Relaxed structures: Al0.1875Ga0.8125Sb/Al0.0625Ga0.9375Sb on GaSb(001)

Each layer is strained to the substrate's lattice, and an alloy is one quasirandom cell.

A superlattice of the two layers (Al6Ga42Sb48), relaxed in r2SCAN:
96
Lattice="8.6394 0 0 0 8.6394 0 0 0 36.7379" pbc="T T T"
Al 0 0 0.77
Ga 4.32 0 0.767
Ga 0 4.32 0.766
Ga 4.32 4.32 0.768
Sb 2.171 0 2.305
Sb 6.468 0 2.305
Sb 2.163 4.32 2.297
Sb 6.477 4.32 2.297
Ga 2.169 2.162 3.83
Ga 6.471 2.162 3.83
Ga 2.169 6.477 3.83
Ga 6.47 6.477 3.83
Sb 0 2.16 5.349
Sb 0 6.48 5.349
Sb 4.32 2.162 5.37
Sb 4.32 6.477 5.37
Al 0 0 6.894
Ga 4.32 0 6.901
Al 0 4.32 6.893
Ga 4.32 4.32 6.9
Sb 2.167 0 8.438
Sb 6.472 0 8.438
Sb 2.169 4.32 8.434
Sb 6.47 4.32 8.434
Ga 2.169 2.163 9.967
Ga 6.47 2.163 9.967
Ga 2.169 6.476 9.967
Ga 6.47 6.476 9.967
Sb 0 2.168 11.487
Sb 4.32 2.159 11.504
Sb 0 6.472 11.487
Sb 4.32 6.48 11.504
Al 0 0 13.027
Ga 4.32 0 13.034
Ga 0 4.32 13.025
Ga 4.32 4.32 13.029
Sb 2.168 0 14.567
Sb 6.472 0 14.567
Sb 2.162 4.32 14.555
Sb 6.477 4.32 14.555
Ga 2.167 2.165 16.09
Ga 6.473 2.165 16.09
Ga 2.167 6.474 16.09
Ga 6.473 6.474 16.09
Sb 0 2.168 17.611
Sb 4.32 2.163 17.628
Sb 0 6.471 17.611
Sb 4.32 6.477 17.628
Al 0 0 19.149
Ga 0 4.32 19.149
Ga 4.32 0 19.156
Ga 4.32 4.32 19.157
Sb 2.166 0 20.688
Sb 6.473 0 20.689
Sb 2.158 4.32 20.682
Sb 6.481 4.32 20.682
Ga 2.163 2.162 22.213
Ga 6.477 2.162 22.213
Ga 2.163 6.477 22.213
Ga 6.477 6.477 22.213
Sb 0 2.16 23.738
Sb 4.32 2.162 23.742
Sb 0 6.48 23.738
Sb 4.32 6.477 23.742
Ga 0 0 25.266
Ga 4.32 0 25.267
Ga 0 4.32 25.265
Ga 4.32 4.32 25.266
Sb 2.16 0 26.796
Sb 6.48 0 26.796
Sb 2.162 4.32 26.792
Sb 6.477 4.32 26.792
Ga 2.162 2.163 28.322
Ga 6.477 2.163 28.322
Ga 2.162 6.476 28.322
Ga 6.477 6.476 28.322
Sb 0 2.168 29.848
Sb 0 6.472 29.848
Sb 4.32 2.159 29.856
Sb 4.32 6.48 29.856
Al 0 0 31.385
Ga 4.32 0 31.389
Ga 0 4.32 31.384
Ga 4.32 4.32 31.384
Sb 2.167 0 32.923
Sb 6.472 0 32.923
Sb 2.162 4.32 32.911
Sb 6.478 4.32 32.911
Ga 2.165 2.165 34.445
Ga 6.474 2.165 34.445
Ga 2.165 6.474 34.445
Ga 6.474 6.474 34.445
Sb 0 2.167 35.968
Sb 4.32 2.163 35.978
Sb 0 6.472 35.968
Sb 4.32 6.477 35.978
